Relaxed structures: In0.5625Ga0.4375As0.875P0.125/In0.5625Al0.4375P on InP(001)

Each layer is strained to the substrate's lattice, and an alloy is one quasirandom cell.

A superlattice of the two layers (Al11As21Ga9In28P27), relaxed in r2SCAN:
96
Lattice="8.3226 0 0 0 8.3226 0 0 0 34.002" pbc="T T T"
In 8.284 8.29 0.618
In 8.242 4.204 0.749
Ga 4.209 8.287 0.666
In 4.234 4.2 0.764
As 2.171 8.322 2.027
As 2.073 4.153 2.221
As 6.161 8.223 2.159
P 6.242 4.271 2.337
Ga 6.229 6.259 3.648
In 2.101 2.006 3.692
In 6.223 2.069 3.665
In 2.093 6.305 3.678
As 4.275 6.335 5.133
As 8.21 6.341 5.109
As 8.316 1.975 5.228
As 4.17 1.983 5.276
In 8.285 4.193 6.635
Ga 4.206 8.27 6.643
Ga 8.279 8.282 6.615
In 4.194 4.208 6.656
As 2.07 8.207 7.947
As 6.254 8.308 8.058
As 2.077 4.273 8.155
As 6.239 4.163 8.258
In 2.097 2.023 9.495
Ga 6.236 2.019 9.498
Ga 2.038 6.299 9.51
Ga 6.282 6.293 9.517
P 8.316 6.279 10.796
As 4.167 6.351 10.85
As 8.215 2.061 10.912
As 4.278 1.97 10.971
In 8.244 4.25 12.347
In 4.232 4.203 12.37
In 8.29 8.25 12.401
Ga 4.209 8.276 12.374
As 2.072 4.162 13.817
As 2.202 8.31 13.781
P 6.241 4.277 13.931
As 6.13 8.207 13.904
In 6.206 2.12 15.324
Ga 6.193 6.194 15.33
In 2.123 2.068 15.359
In 2.129 6.242 15.371
As 8.207 6.27 16.727
As 8.316 2.044 16.847
As 4.279 6.138 16.873
As 4.174 2.176 16.974
In 8.288 4.196 18.304
Al 4.197 4.189 18.37
In 4.207 8.287 18.392
In 8.271 8.277 18.397
P 2.168 4.28 19.639
P 6.156 4.162 19.757
P 2.079 8.214 19.807
P 6.238 0 19.944
In 2.092 2.139 21.071
Al 6.228 2.137 21.088
Al 2.094 6.191 21.058
Al 6.227 6.188 21.076
P 0 6.124 22.294
P 4.16 6.136 22.319
P 4.272 2.184 22.435
P 8.211 2.191 22.412
Al 4.191 4.196 23.715
Al 8.29 4.195 23.708
In 4.195 8.286 23.725
In 8.282 8.284 23.722
P 2.079 4.166 24.902
P 6.242 4.282 25.019
P 2.085 0.007 25.121
P 6.23 8.22 25.24
In 2.097 2.154 26.48
In 6.228 2.151 26.486
In 2.096 6.181 26.476
Al 6.229 6.187 26.482
P 8.213 6.206 27.797
P 0.003 2.111 27.916
P 4.274 6.115 27.865
P 4.16 2.205 27.983
Al 4.192 4.196 29.3
In 4.192 8.287 29.259
In 8.288 8.284 29.273
In 8.285 4.198 29.356
P 2.205 4.28 30.636
P 6.107 4.166 30.747
P 2.084 8.216 30.685
P 6.234 0.002 30.782
In 2.126 2.098 32.009
Al 6.203 2.085 31.999
Al 2.122 6.238 31.994
Al 6.204 6.244 31.99
P 8.316 6.202 33.155
P 8.204 2.126 33.269
P 4.173 6.324 33.292
P 4.288 2.001 33.408
